Relaxed structures from a DFT study of a vacancy of S beside a vacancy of S across the layer in free-standing monolayer 1T-ZrS2

They can include metastable forms and reference structures, such as a clean host or a free molecule. Learned potentials proposed many of the starting structures, and made any amorphous part.

A slab (S70Zr36, charge +1, net moment 3 μB), relaxed in HSE06:
106
Lattice="22.0655 0 0 -11.0328 19.1093 0 0 0 19" pbc="T T F"
S 18.25 4.326 7.933
S 12.864 1.093 8.048
S 16.539 1.097 8.015
S 3.719 4.243 8.046
S -1.873 7.422 8.018
S 1.857 7.413 8.023
S -3.708 10.607 8.05
S -0.003 10.604 8.002
S 3.701 10.603 8.025
S -1.847 13.788 8.017
S 1.848 13.796 7.997
S 5.539 13.787 8.025
S 11.056 16.95 8.047
S -3.68 16.987 8.047
S 0.007 16.999 8.016
S 3.686 16.994 8.001
S 7.382 16.977 8.024
S 9.198 1.09 8.057
S 20.356 1.083 8.109
S 0.046 4.125 8.11
S 7.338 4.239 8.126
S 11.013 4.264 8.1
S 14.68 4.276 8.09
S 5.553 7.421 8.062
S 9.191 7.425 8.122
S 12.854 7.442 8.122
S 16.509 7.444 8.09
S 7.383 10.6 8.061
S 11.037 10.622 8.122
S 14.686 10.626 8.102
S -5.54 13.784 8.059
S 9.222 13.778 8.065
S 12.869 13.821 8.127
S 5.466 1.017 8.168
S -7.343 17.052 8.17
Zr 19.969 3.334 9.236
Zr 18.334 0.001 9.413
Zr -0.027 6.416 9.419
Zr -1.829 9.57 9.442
Zr 1.846 9.569 9.436
Zr 0.021 12.739 9.435
Zr 3.685 12.736 9.449
Zr -1.807 15.906 9.438
Zr 1.85 15.907 9.433
Zr 5.507 15.911 9.436
Zr 3.669 19.093 9.441
Zr 12.832 3.197 9.522
Zr 16.438 3.19 9.528
Zr 1.993 3.45 9.499
Zr 3.743 6.483 9.495
Zr 18.327 6.463 9.526
Zr 5.534 9.585 9.499
Zr 9.186 9.559 9.55
Zr 16.519 9.583 9.524
Zr -3.648 12.712 9.477
Zr 7.337 12.709 9.498
Zr -5.457 15.832 9.474
Zr 9.128 15.812 9.505
Zr 10.878 18.842 9.499
Zr -3.567 19.104 9.471
Zr 0.039 19.098 9.476
Zr 5.571 3.184 9.583
Zr 9.202 3.202 9.556
Zr 7.363 6.384 9.565
Zr 11.021 6.388 9.565
Zr 14.678 6.388 9.56
Zr 12.85 9.556 9.566
Zr 11.025 12.725 9.563
Zr 14.699 12.725 9.557
Zr -9.168 15.879 9.586
Zr -7.099 18.962 9.763
S 18.438 2.167 10.83
S -1.853 5.243 10.831
S 3.55 2.103 10.891
S 11.039 2.093 10.949
S 14.705 2.094 10.941
S -3.655 8.511 10.941
S 0.001 8.475 10.874
S 3.649 8.517 10.934
S -1.815 11.669 10.899
S 1.834 11.673 10.878
S 5.488 11.694 10.936
S -3.638 14.851 10.91
S 0.017 14.853 10.876
S 3.68 14.87 10.877
S 7.317 14.874 10.937
S -1.809 18.019 10.909
S 1.858 18.031 10.898
S 5.534 18.056 10.872
S -9.241 18.171 10.89
S 7.365 2.089 10.982
S 1.816 5.343 10.952
S 5.489 5.317 10.974
S 9.185 5.3 10.997
S 12.863 5.296 10.982
S 16.55 5.308 10.952
S 7.331 8.509 10.974
S 11.022 8.499 11.002
S 14.717 8.506 10.983
S -5.487 11.688 10.951
S 9.169 11.692 10.973
S 12.873 11.691 10.998
S -7.321 14.872 10.984
S 11.012 14.881 10.978
S 9.152 18.051 10.953
S -5.38 17.97 11.067

A slab (S70Zr36, net moment 4 μB), relaxed in HSE06:
106
Lattice="22.0655 0 0 -11.0328 19.1093 0 0 0 19" pbc="T T F"
S 18.252 4.325 7.929
S 12.865 1.088 8.039
S 16.534 1.095 8.016
S 3.715 4.244 8.042
S -1.875 7.428 8.016
S 1.853 7.415 8.024
S -3.704 10.61 8.04
S -0.006 10.609 8.019
S 3.696 10.607 8.032
S -1.842 13.789 8.032
S 1.844 13.798 8.021
S 5.534 13.79 8.033
S 0.009 16.995 8.031
S 3.681 16.994 8.019
S 7.378 16.98 8.028
S 11.053 16.953 8.046
S 9.199 1.086 8.056
S 20.353 1.086 8.113
S 0.041 4.127 8.111
S 7.336 4.24 8.108
S 11.012 4.264 8.078
S 14.678 4.275 8.06
S 5.547 7.424 8.057
S 9.185 7.428 8.097
S 12.85 7.444 8.094
S 16.508 7.446 8.059
S 7.377 10.605 8.057
S 11.032 10.626 8.097
S 14.685 10.626 8.08
S -5.535 13.786 8.06
S 9.216 13.782 8.062
S 12.868 13.822 8.11
S -3.673 16.982 8.064
S 5.474 1.015 8.157
S -7.337 17.047 8.16
Zr 19.964 3.337 9.25
Zr 18.326 0.009 9.424
Zr -0.038 6.419 9.425
Zr 1.838 9.566 9.448
Zr 5.505 15.919 9.449
Zr 9.21 3.193 9.537
Zr 12.831 3.193 9.507
Zr 16.431 3.195 9.509
Zr 1.991 3.448 9.497
Zr 7.366 6.375 9.55
Zr 11.024 6.381 9.537
Zr 14.677 6.388 9.531
Zr 3.74 6.477 9.494
Zr 18.319 6.467 9.506
Zr -1.84 9.572 9.457
Zr 5.532 9.582 9.496
Zr 9.192 9.556 9.534
Zr 12.857 9.556 9.537
Zr 16.522 9.586 9.508
Zr -3.652 12.71 9.49
Zr 0.013 12.738 9.46
Zr 3.679 12.739 9.463
Zr 7.339 12.712 9.499
Zr 14.71 12.722 9.54
Zr -5.45 15.828 9.495
Zr 9.132 15.817 9.506
Zr -1.807 15.906 9.465
Zr 1.847 15.914 9.46
Zr 10.881 18.844 9.5
Zr -3.56 19.1 9.489
Zr 0.039 19.103 9.489
Zr 3.661 19.102 9.458
Zr 5.579 3.177 9.575
Zr 11.033 12.728 9.55
Zr -9.156 15.875 9.578
Zr -7.094 18.959 9.751
S 18.43 2.17 10.842
S -1.859 5.249 10.842
S 3.552 2.101 10.888
S 14.704 2.099 10.94
S 16.543 5.312 10.934
S -3.66 8.509 10.939
S 0.002 8.474 10.889
S 3.656 8.514 10.935
S -1.815 11.669 10.917
S 1.839 11.669 10.9
S 5.494 11.69 10.938
S -3.636 14.849 10.938
S 0.02 14.851 10.902
S 3.685 14.867 10.9
S 7.323 14.87 10.941
S -1.807 18.02 10.936
S 1.859 18.031 10.917
S 5.535 18.056 10.889
S -9.236 18.167 10.889
S 7.371 2.09 10.981
S 11.039 2.097 10.957
S 1.818 5.34 10.953
S 5.493 5.315 10.971
S 9.19 5.3 10.978
S 12.862 5.3 10.966
S 7.336 8.505 10.963
S 11.026 8.497 10.976
S 14.713 8.505 10.966
S -5.491 11.686 10.958
S 9.174 11.688 10.965
S 12.877 11.685 10.979
S -7.319 14.865 10.985
S 11.017 14.878 10.976
S 9.156 18.051 10.957
S -5.381 17.971 11.071

A slab (S70Zr36, charge -1, net moment 1 μB), relaxed in r2SCAN+rVV10:
106
Lattice="22.0701 0 0 -11.035 19.1132 0 0 0 19" pbc="T T F"
S 18.265 4.319 7.902
S 9.201 1.08 8.045
S 12.869 1.086 8.039
S 16.546 1.084 7.997
S 3.718 4.237 8.03
S -1.866 7.429 7.987
S 1.86 7.417 8.007
S 5.549 7.422 8.043
S -3.705 10.612 8.035
S 0.001 10.61 7.987
S 3.704 10.607 8.016
S 7.382 10.605 8.047
S -5.533 13.791 8.048
S -1.842 13.794 8.017
S 1.851 13.799 7.99
S 5.541 13.791 8.022
S 0.009 16.997 8.018
S 3.689 16.993 7.994
S 7.381 16.98 8.02
S 11.064 16.96 8.04
S 20.357 1.078 8.094
S 0.047 4.129 8.088
S 7.344 4.237 8.108
S 11.018 4.257 8.073
S 14.685 4.271 8.063
S 9.193 7.427 8.1
S 12.858 7.442 8.091
S 16.515 7.445 8.061
S 11.039 10.625 8.105
S 14.695 10.628 8.075
S 9.221 13.783 8.051
S 12.875 13.821 8.117
S -3.672 16.984 8.05
S 5.472 1.013 8.16
S -7.341 17.05 8.165
Zr 19.979 3.332 9.228
Zr 18.334 0.005 9.424
Zr -0.035 6.421 9.409
Zr -1.835 9.576 9.439
Zr 1.842 9.572 9.432
Zr 0.016 12.742 9.445
Zr 1.848 15.913 9.449
Zr 5.506 15.918 9.443
Zr 3.664 19.1 9.447
Zr 12.839 3.196 9.516
Zr 16.442 3.19 9.512
Zr 1.989 3.442 9.494
Zr 14.684 6.387 9.538
Zr 3.742 6.479 9.493
Zr 18.332 6.465 9.506
Zr 5.535 9.585 9.497
Zr 9.197 9.556 9.546
Zr 16.526 9.582 9.514
Zr -3.65 12.715 9.485
Zr 3.679 12.741 9.452
Zr 7.341 12.713 9.501
Zr -5.456 15.832 9.494
Zr 9.135 15.818 9.504
Zr -1.808 15.91 9.462
Zr 10.888 18.855 9.501
Zr -3.566 19.107 9.489
Zr 0.037 19.101 9.486
Zr 5.578 3.178 9.575
Zr 9.212 3.197 9.554
Zr 7.37 6.379 9.555
Zr 11.028 6.384 9.551
Zr 12.86 9.555 9.553
Zr 11.035 12.725 9.565
Zr 14.711 12.721 9.559
Zr -9.158 15.876 9.588
Zr -7.103 18.965 9.77
S 18.44 2.171 10.839
S -1.852 5.247 10.833
S 3.554 2.106 10.904
S 16.549 5.313 10.95
S 0.002 8.476 10.88
S 3.655 8.514 10.946
S -1.818 11.668 10.923
S 1.837 11.671 10.893
S -3.639 14.851 10.939
S 0.018 14.854 10.909
S 3.684 14.87 10.899
S -1.809 18.026 10.938
S 1.858 18.039 10.928
S 5.533 18.06 10.891
S -9.242 18.168 10.909
S 7.365 2.1 11.003
S 11.042 2.098 10.962
S 14.71 2.104 10.956
S 1.812 5.337 10.956
S 5.495 5.317 10.978
S 9.186 5.304 11.005
S 12.867 5.301 10.982
S -3.66 8.507 10.951
S 7.335 8.506 10.976
S 11.026 8.498 11.009
S 14.718 8.504 10.983
S -5.49 11.685 10.963
S 5.494 11.692 10.95
S 9.173 11.69 10.981
S 12.875 11.688 11.011
S -7.329 14.868 11.011
S 7.328 14.875 10.955
S 11.016 14.88 10.99
S 9.16 18.06 10.967
S -5.39 17.979 11.098

A slab (S70Zr36, charge -2), relaxed in r2SCAN+rVV10:
106
Lattice="22.0701 0 0 -11.035 19.1132 0 0 0 19" pbc="T T F"
S 18.307 4.297 7.916
S 12.868 1.078 8.046
S 16.544 1.076 8.002
S 3.687 4.208 8.048
S -1.854 7.433 8.006
S 1.858 7.42 8.024
S 5.532 7.418 8.046
S -3.694 10.616 8.047
S 0.002 10.613 8.01
S 3.694 10.61 8.035
S 7.371 10.61 8.043
S -1.841 13.8 8.036
S 1.846 13.8 8.011
S 5.532 13.795 8.034
S 9.216 13.799 8.043
S 0.003 16.994 8.035
S 3.684 16.991 8.008
S 7.377 16.979 8.02
S 11.073 17.003 8.043
S 9.188 1.071 8.052
S 20.314 1.059 8.055
S 0.045 4.179 8.058
S 7.34 4.24 8.098
S 11.021 4.254 8.06
S 14.695 4.265 8.052
S 9.188 7.429 8.084
S 12.862 7.44 8.07
S 16.529 7.44 8.052
S 11.034 10.627 8.084
S 14.701 10.628 8.059
S -5.529 13.806 8.05
S 12.873 13.821 8.095
S -3.678 16.991 8.06
S 5.457 1.024 8.155
S -7.353 17.064 8.152
Zr 20.052 3.288 9.243
Zr 18.359 0.003 9.431
Zr -0.019 6.397 9.437
Zr 7.431 -0.001 9.506
Zr 9.2 3.199 9.54
Zr 12.846 3.195 9.506
Zr 16.477 3.188 9.495
Zr 1.936 3.356 9.501
Zr -3.718 6.437 9.497
Zr 7.364 6.375 9.542
Zr 11.029 6.382 9.53
Zr 14.692 6.384 9.52
Zr 3.724 6.451 9.502
Zr -1.831 9.567 9.463
Zr 1.838 9.565 9.461
Zr 5.529 9.579 9.501
Zr 9.196 9.557 9.531
Zr 12.863 9.558 9.53
Zr 16.531 9.577 9.506
Zr -3.658 12.723 9.496
Zr 0.011 12.742 9.472
Zr 3.677 12.743 9.471
Zr 7.344 12.721 9.5
Zr 11.035 12.735 9.54
Zr 14.704 12.733 9.538
Zr 9.15 15.85 9.499
Zr -5.479 15.863 9.504
Zr -1.819 15.916 9.482
Zr 1.844 15.919 9.472
Zr 5.509 15.925 9.46
Zr 10.937 18.945 9.498
Zr 0.027 19.105 9.496
Zr 3.674 19.101 9.462
Zr 5.549 3.184 9.569
Zr -9.178 15.903 9.562
Zr -7.179 19.011 9.756
S 18.452 2.163 10.845
S -1.844 5.235 10.847
S 3.593 2.127 10.944
S 14.72 2.116 10.949
S 16.552 5.309 10.941
S 0 8.479 10.906
S -1.828 11.672 10.943
S 1.839 11.673 10.918
S -3.656 14.86 10.949
S 0.011 14.86 10.932
S 3.685 14.871 10.917
S -1.822 18.035 10.95
S 1.853 18.046 10.942
S -9.242 18.121 10.941
S 5.533 18.061 10.902
S 7.364 2.111 10.999
S 11.04 2.109 10.956
S 1.8 5.297 10.956
S 5.496 5.321 10.981
S 9.189 5.309 10.993
S 12.871 5.306 10.967
S -3.668 8.494 10.951
S 3.657 8.501 10.957
S 7.34 8.505 10.968
S 11.027 8.5 10.991
S 14.714 8.501 10.966
S -5.503 11.684 10.955
S 5.502 11.69 10.959
S 9.18 11.69 10.967
S 12.871 11.688 10.992
S -7.343 14.868 10.995
S 7.342 14.883 10.955
S 11.015 14.88 10.976
S 9.187 18.093 10.951
S -5.434 18.004 11.084

A slab (S70Zr36), relaxed in r2SCAN+rVV10:
106
Lattice="22.0701 0 0 -11.035 19.1132 0 0 0 19" pbc="T T F"
S 20.062 0.965 7.693
S 16.445 1.069 7.741
S 7.308 16.894 7.741
S 12.818 1.093 7.842
S 14.663 4.286 7.835
S 18.365 4.261 7.763
S 5.516 13.741 7.843
S 9.203 13.743 7.835
S 1.838 13.777 7.842
S -0.024 17.003 7.841
S 3.638 16.967 7.795
S 11.033 16.961 7.763
S 9.158 1.112 7.934
S 10.995 4.276 7.932
S 12.87 7.437 7.924
S 16.591 7.419 7.914
S -3.679 10.605 7.885
S 0.038 10.582 7.93
S 3.702 10.561 7.936
S 7.36 10.57 7.932
S 11.036 10.614 7.924
S 14.72 10.623 7.911
S -5.53 13.81 7.885
S -1.851 13.797 7.869
S 12.881 13.845 7.913
S -3.691 17.042 7.928
S 9.168 7.418 8.009
S 7.299 4.258 8.099
S -1.677 7.395 8.055
S 5.497 7.379 8.1
S -7.308 17.15 8.053
S 5.424 1.099 8.2
S 1.823 7.333 8.201
S 3.559 4.179 8.391
Zr 7.164 19.003 9.115
Zr 19.906 3.035 9.175
Zr 16.401 3.17 9.238
Zr 9.106 15.806 9.237
Zr 5.454 15.88 9.239
Zr 10.741 18.908 9.175
Zr 3.604 19.084 9.239
S 0.35 2.327 9.339
Zr 12.835 3.19 9.334
Zr -1.888 9.631 9.332
Zr -3.677 12.743 9.335
Zr 7.341 12.707 9.335
Zr 0.002 12.763 9.302
Zr 3.683 12.766 9.321
Zr -5.478 15.85 9.33
Zr -1.821 15.92 9.302
Zr 1.815 15.915 9.266
Zr 0.022 19.107 9.32
Zr 7.486 0.003 9.418
Zr 11.052 6.386 9.414
Zr 14.709 6.373 9.351
Zr 18.391 6.368 9.354
Zr 16.532 9.547 9.37
Zr 9.217 9.564 9.415
Zr 12.87 9.555 9.365
Zr 1.906 9.667 9.419
Zr 11.034 12.739 9.351
Zr 14.694 12.731 9.37
Zr -9.199 15.93 9.353
Zr 9.252 3.205 9.461
Zr 7.404 6.399 9.54
Zr 5.562 9.596 9.462
Zr 5.687 3.205 9.684
Zr 3.78 6.509 9.685
Zr 0.021 6.683 9.781
Zr -7.076 18.976 9.78
Zr 2.278 3.439 10.27
S -1.746 5.066 10.63
S -9.36 18.255 10.628
S 18.334 2.027 10.668
S 14.714 2.084 10.737
S 3.654 14.877 10.749
S 7.322 14.887 10.737
S 1.836 18.026 10.748
S 5.46 18.019 10.673
S 9.083 18.051 10.668
S 11.085 2.08 10.83
S 16.574 5.246 10.751
S 12.909 5.289 10.808
S -3.674 8.462 10.8
S 14.726 8.481 10.809
S -5.513 11.684 10.782
S -1.846 11.705 10.79
S 1.819 11.745 10.811
S 5.504 11.746 10.83
S 9.195 11.721 10.808
S 12.868 11.699 10.809
S -3.661 14.849 10.789
S -7.383 14.888 10.799
S -0.002 14.866 10.751
S 10.991 14.918 10.751
S -1.794 18.003 10.811
S 9.257 5.305 10.92
S 11.063 8.511 10.853
S 7.383 8.55 10.92
S 7.48 2.064 10.992
S 3.688 8.632 10.992
S -0.035 8.703 11.018
S -5.355 17.917 11.017
S 5.592 5.352 11.088
S 3.891 1.99 11.306
S 1.83 5.56 11.307

A slab (S70Zr36), relaxed in HSE06:
106
Lattice="22.0655 0 0 -11.0328 19.1093 0 0 0 19" pbc="T T F"
S 20.051 0.96 7.714
S 16.44 1.065 7.756
S 14.663 4.285 7.845
S 18.359 4.255 7.779
S 9.204 13.742 7.847
S 7.304 16.89 7.757
S 3.639 16.964 7.82
S 11.026 16.957 7.781
S 9.163 1.113 7.94
S 12.818 1.095 7.855
S 10.997 4.278 7.934
S 12.874 7.436 7.929
S 16.593 7.417 7.921
S -3.676 10.607 7.898
S 0.045 10.585 7.943
S 3.708 10.564 7.94
S 7.365 10.571 7.935
S 11.038 10.617 7.93
S 14.721 10.623 7.925
S 5.519 13.739 7.855
S -5.524 13.808 7.899
S -1.846 13.797 7.884
S 1.843 13.778 7.858
S 12.881 13.847 7.924
S -3.683 17.041 7.944
S -0.018 17.001 7.858
S 9.172 7.419 8.003
S 7.31 4.263 8.096
S -1.674 7.399 8.065
S 5.508 7.384 8.096
S -7.3 17.145 8.067
S 5.431 1.095 8.198
S 1.826 7.34 8.197
S 3.569 4.183 8.371
Zr 7.153 18.993 9.141
Zr 19.892 3.021 9.186
Zr 16.395 3.157 9.247
Zr 9.093 15.805 9.249
Zr 10.724 18.902 9.187
Zr 11.065 0.001 9.333
S 0.342 2.322 9.339
Zr 12.831 3.187 9.338
Zr 14.705 6.359 9.348
Zr -1.877 9.631 9.328
Zr -3.668 12.745 9.339
Zr 7.337 12.704 9.34
Zr 0.017 12.764 9.307
Zr 3.695 12.767 9.333
Zr -5.469 15.854 9.329
Zr -1.809 15.927 9.307
Zr 1.826 15.917 9.282
Zr 5.458 15.875 9.258
Zr 3.605 19.084 9.257
Zr 7.498 0.019 9.424
Zr 11.044 6.378 9.404
Zr 18.388 6.354 9.355
Zr 12.861 9.549 9.356
Zr 16.53 9.54 9.372
Zr 9.207 9.56 9.405
Zr 1.926 9.668 9.422
Zr 11.021 12.741 9.35
Zr 14.688 12.732 9.373
Zr 12.858 15.934 9.357
Zr 9.25 3.204 9.458
Zr 7.396 6.393 9.523
Zr 5.562 9.594 9.458
Zr 5.687 3.214 9.672
Zr 3.789 6.503 9.671
Zr 0.034 6.693 9.776
Zr -7.057 18.978 9.778
Zr 2.286 3.443 10.242
S -1.736 5.067 10.612
S -9.351 18.258 10.614
S 18.323 2.025 10.682
S 14.706 2.082 10.741
S 16.574 5.246 10.748
S -0.001 14.862 10.748
S 7.317 14.88 10.742
S 5.449 18.009 10.686
S 9.076 18.042 10.682
S 11.085 2.08 10.831
S 12.908 5.292 10.801
S -3.668 8.461 10.783
S 11.064 8.511 10.835
S 14.724 8.48 10.793
S -5.509 11.682 10.774
S -1.842 11.702 10.781
S 1.82 11.742 10.811
S 5.505 11.744 10.832
S 9.198 11.718 10.803
S 12.867 11.696 10.794
S -3.658 14.847 10.782
S -7.378 14.887 10.784
S 3.653 14.874 10.761
S 10.992 14.917 10.75
S -1.792 17.999 10.812
S 1.836 18.021 10.761
S 9.259 5.307 10.905
S 7.386 8.55 10.905
S 7.481 2.068 10.983
S 3.692 8.629 10.982
S -0.032 8.707 11.009
S -5.346 17.912 11.011
S 5.6 5.357 11.081
S 3.889 1.997 11.286
S 1.835 5.554 11.284

A slab (S70Zr36), relaxed in HSE06:
106
Lattice="22.0655 0 0 -11.0328 19.1093 0 0 0 19" pbc="T T F"
S 9.212 1.099 8.028
S 12.869 1.092 8.045
S 16.554 1.085 8.037
S 18.265 4.319 7.964
S 3.809 4.371 7.977
S -1.858 7.416 8.04
S 1.852 7.448 8.044
S 5.595 7.464 8.022
S -3.705 10.604 8.05
S -0.002 10.614 8.013
S 3.699 10.618 8.021
S 7.396 10.592 8.03
S 9.206 13.719 8.025
S -5.541 13.767 8.033
S -1.849 13.79 8.019
S 1.842 13.799 8.004
S 5.526 13.78 8.021
S 10.992 16.813 7.988
S -3.677 16.986 8.025
S 0.005 17 8.016
S 3.678 16.989 8.01
S 7.348 16.967 8.046
S 5.48 1.025 8.118
S 7.37 4.26 8.078
S 11.029 4.259 8.076
S 14.693 4.266 8.094
S 9.217 7.425 8.088
S 12.874 7.431 8.103
S 16.525 7.438 8.098
S 11.05 10.601 8.09
S 14.698 10.615 8.082
S 12.868 13.783 8.084
S -7.343 17.035 8.123
S 20.412 1.074 8.233
S 0.078 4.083 8.225
Zr 19.936 3.352 9.315
Zr 7.487 0.006 9.44
Zr 0.024 12.746 9.447
Zr -5.455 15.81 9.44
Zr -1.81 15.909 9.436
Zr 1.846 15.902 9.445
Zr 5.626 3.225 9.519
Zr 9.224 3.212 9.54
Zr 12.833 3.195 9.524
Zr 2.127 3.684 9.495
Zr 7.383 6.416 9.535
Zr 11.026 6.391 9.548
Zr -0.017 6.484 9.475
Zr 3.801 6.58 9.497
Zr -1.828 9.593 9.454
Zr 1.868 9.602 9.459
Zr 5.548 9.609 9.496
Zr 9.182 9.56 9.524
Zr 16.52 9.581 9.528
Zr -3.648 12.713 9.473
Zr 3.689 12.733 9.469
Zr 7.322 12.682 9.497
Zr 11.004 12.69 9.539
Zr 14.7 12.7 9.547
Zr 9.071 15.712 9.5
Zr 12.89 15.809 9.527
Zr 5.489 15.877 9.457
Zr 10.746 18.611 9.508
Zr 0.039 19.098 9.47
Zr 3.648 19.082 9.453
Zr 7.246 19.069 9.478
Zr 16.418 3.178 9.556
Zr 14.682 6.384 9.561
Zr -3.738 6.483 9.561
Zr 12.848 9.547 9.55
Zr -7.063 18.942 9.687
S 3.496 2.111 10.769
S -9.271 18.211 10.778
S 11.036 2.092 10.948
S 18.423 2.158 10.88
S -1.851 5.258 10.88
S 0.004 8.511 10.917
S -1.825 11.68 10.917
S 1.823 11.693 10.906
S -3.652 14.857 10.902
S -0.001 14.863 10.893
S 3.655 14.869 10.905
S -1.82 18.028 10.901
S 1.843 18.034 10.916
S 5.501 18.033 10.916
S 7.353 2.1 10.958
S 14.693 2.084 10.966
S 5.526 5.328 10.95
S 9.194 5.305 10.983
S 12.866 5.293 10.978
S 16.547 5.306 10.973
S 1.881 5.482 11.014
S -3.653 8.527 10.968
S 7.346 8.513 10.972
S 11.029 8.494 10.991
S 14.719 8.503 10.98
S 3.667 8.576 10.972
S -5.489 11.69 10.952
S 5.476 11.701 10.963
S 9.171 11.674 10.973
S 12.872 11.678 10.986
S 7.276 14.828 10.972
S 11.019 14.844 10.955
S -7.335 14.877 10.961
S 9.063 17.921 11.022
S -5.391 17.975 11.036

A slab (S70Zr36, charge +2, net moment 2 μB), relaxed in rev-vdW-DF2:
106
Lattice="21.9866 0 0 -10.9933 19.041 0 0 0 19" pbc="T T F"
S 18.171 4.318 7.912
S -0.01 10.563 7.938
S 1.841 13.746 7.93
S 3.673 16.941 7.94
S 9.161 1.106 8.042
S 12.814 1.104 8.022
S 16.475 1.109 7.98
S 3.726 4.239 8.044
S -1.885 7.392 7.978
S 1.864 7.378 7.987
S -3.711 10.565 8.021
S 3.703 10.557 7.983
S -5.539 13.727 8.043
S -1.853 13.74 7.968
S 5.535 13.729 7.984
S -3.678 16.932 8.014
S -0.001 16.948 7.968
S 7.368 16.911 7.989
S 11.017 16.867 8.046
S 20.297 1.071 8.078
S 0.059 4.101 8.076
S 7.308 4.229 8.143
S 10.971 4.261 8.112
S 14.622 4.268 8.087
S 5.544 7.392 8.061
S 12.801 7.419 8.141
S 16.439 7.416 8.086
S 7.367 10.556 8.066
S 14.62 10.582 8.113
S 9.196 13.716 8.063
S 12.816 13.77 8.145
S 5.433 1.026 8.173
S 9.161 7.401 8.151
S 10.996 10.58 8.152
S -7.334 16.995 8.174
Zr 19.896 3.323 9.214
Zr 18.254 0.007 9.371
Zr -0.041 6.402 9.369
Zr -1.827 9.543 9.415
Zr 1.827 9.543 9.386
Zr 0.014 12.696 9.387
Zr 3.66 12.696 9.398
Zr -1.799 15.848 9.412
Zr 1.837 15.853 9.387
Zr 5.474 15.86 9.388
Zr 3.648 19.024 9.416
Zr 12.788 3.184 9.541
Zr 16.375 3.184 9.537
Zr 1.996 3.457 9.499
Zr 18.255 6.441 9.536
Zr 3.733 6.466 9.499
Zr 16.461 9.546 9.54
Zr 5.516 9.552 9.5
Zr -3.636 12.667 9.46
Zr 7.311 12.661 9.501
Zr 9.092 15.747 9.501
Zr -5.43 15.772 9.464
Zr 10.83 18.756 9.501
Zr -3.549 19.029 9.464
Zr 0.038 19.029 9.46
Zr 5.565 3.165 9.629
Zr 9.178 3.189 9.585
Zr 7.351 6.353 9.612
Zr 10.989 6.36 9.613
Zr 14.625 6.365 9.588
Zr 9.166 9.517 9.602
Zr 12.812 9.517 9.614
Zr 10.999 12.67 9.614
Zr 14.652 12.67 9.586
Zr -9.12 15.811 9.631
Zr -7.07 18.89 9.786
S 18.386 2.146 10.827
S -1.826 5.218 10.826
S 1.83 11.633 10.849
S 3.665 14.812 10.85
S 3.522 2.102 10.922
S 0.01 8.443 10.856
S 3.63 8.497 10.938
S -1.794 11.631 10.888
S 5.459 11.657 10.935
S -3.613 14.797 10.914
S 0.025 14.794 10.859
S 7.282 14.821 10.939
S -1.796 17.945 10.914
S 1.855 17.952 10.888
S 5.518 17.984 10.857
S -9.22 18.112 10.924
S 7.344 2.063 11.021
S 11.005 2.068 10.979
S 14.658 2.066 10.958
S 1.809 5.346 10.954
S 5.458 5.302 11.011
S 12.827 5.265 11.033
S 16.504 5.281 10.986
S -3.622 8.486 10.958
S 7.291 8.484 11.017
S 14.679 8.473 11.033
S -5.45 11.648 10.98
S 9.123 11.656 11.018
S -7.276 14.822 11.022
S 10.962 14.835 11.014
S 9.1 17.974 10.956
S 9.153 5.272 11.061
S 10.985 8.467 11.071
S 12.836 11.65 11.062
S -5.346 17.895 11.088

A slab (S70Zr36, charge +1, net moment 3 μB), relaxed in rev-vdW-DF2:
106
Lattice="21.9866 0 0 -10.9933 19.041 0 0 0 19" pbc="T T F"
S 18.177 4.316 7.908
S 1.842 13.746 7.948
S 9.162 1.096 8.04
S 12.816 1.097 8.023
S 16.476 1.1 7.98
S 3.718 4.236 8.043
S -1.875 7.396 7.981
S 1.861 7.382 7.99
S -3.703 10.566 8.023
S -0.005 10.565 7.954
S 3.697 10.561 7.991
S -5.529 13.732 8.039
S -1.844 13.74 7.978
S 5.528 13.732 7.99
S -3.67 16.929 8.021
S 0.004 16.942 7.978
S 3.673 16.936 7.954
S 7.362 16.912 7.988
S 11.016 16.876 8.041
S 20.298 1.079 8.08
S 0.054 4.098 8.08
S 7.309 4.226 8.133
S 10.971 4.254 8.097
S 14.624 4.266 8.076
S 5.541 7.393 8.054
S 9.159 7.4 8.13
S 12.805 7.417 8.122
S 16.444 7.416 8.076
S 7.362 10.559 8.054
S 10.997 10.582 8.13
S 14.628 10.585 8.096
S 9.193 13.719 8.054
S 12.821 13.772 8.132
S 5.439 1.026 8.167
S -7.329 16.992 8.166
Zr 19.894 3.324 9.223
Zr 18.257 0.004 9.382
Zr -0.037 6.4 9.384
Zr -1.826 9.543 9.425
Zr 1.831 9.542 9.406
Zr 0.015 12.697 9.409
Zr 3.662 12.695 9.419
Zr -1.799 15.848 9.426
Zr 1.838 15.853 9.409
Zr 5.478 15.858 9.405
Zr 3.648 19.024 9.424
Zr 12.787 3.186 9.533
Zr 16.375 3.183 9.529
Zr 1.99 3.447 9.501
Zr 18.256 6.442 9.53
Zr 3.733 6.467 9.501
Zr 16.46 9.548 9.533
Zr 5.515 9.553 9.5
Zr -3.635 12.667 9.468
Zr 7.31 12.662 9.5
Zr 9.092 15.748 9.5
Zr -5.432 15.773 9.471
Zr 10.836 18.767 9.499
Zr -3.55 19.032 9.471
Zr 0.038 19.029 9.468
Zr 5.562 3.17 9.62
Zr 9.177 3.191 9.577
Zr 7.347 6.357 9.596
Zr 10.987 6.362 9.591
Zr 14.623 6.367 9.575
Zr 9.163 9.52 9.582
Zr 12.809 9.518 9.592
Zr 10.993 12.673 9.594
Zr 14.651 12.672 9.576
Zr -9.125 15.814 9.618
Zr -7.071 18.892 9.778
S 18.378 2.149 10.834
S -1.833 5.224 10.835
S 3.521 2.096 10.922
S 0.004 8.443 10.869
S 3.632 8.496 10.947
S -1.803 11.63 10.904
S 1.828 11.633 10.871
S 5.463 11.656 10.946
S -3.619 14.799 10.924
S 0.02 14.798 10.879
S 3.665 14.816 10.871
S 7.284 14.822 10.947
S -1.8 17.95 10.924
S 1.853 17.961 10.904
S 5.516 17.989 10.869
S -9.216 18.116 10.922
S 7.343 2.074 11.021
S 11.002 2.077 10.978
S 14.656 2.078 10.961
S 1.809 5.338 10.959
S 5.463 5.304 11.013
S 9.152 5.279 11.047
S 12.821 5.273 11.022
S 16.495 5.286 10.98
S -3.634 8.483 10.961
S 7.297 8.484 11.01
S 14.669 8.475 11.022
S -5.459 11.649 10.977
S 12.83 11.649 11.046
S 9.127 11.654 11.01
S -7.286 14.819 11.019
S 10.964 14.833 11.011
S 9.108 17.979 10.958
S 10.983 8.469 11.053
S -5.353 17.9 11.092
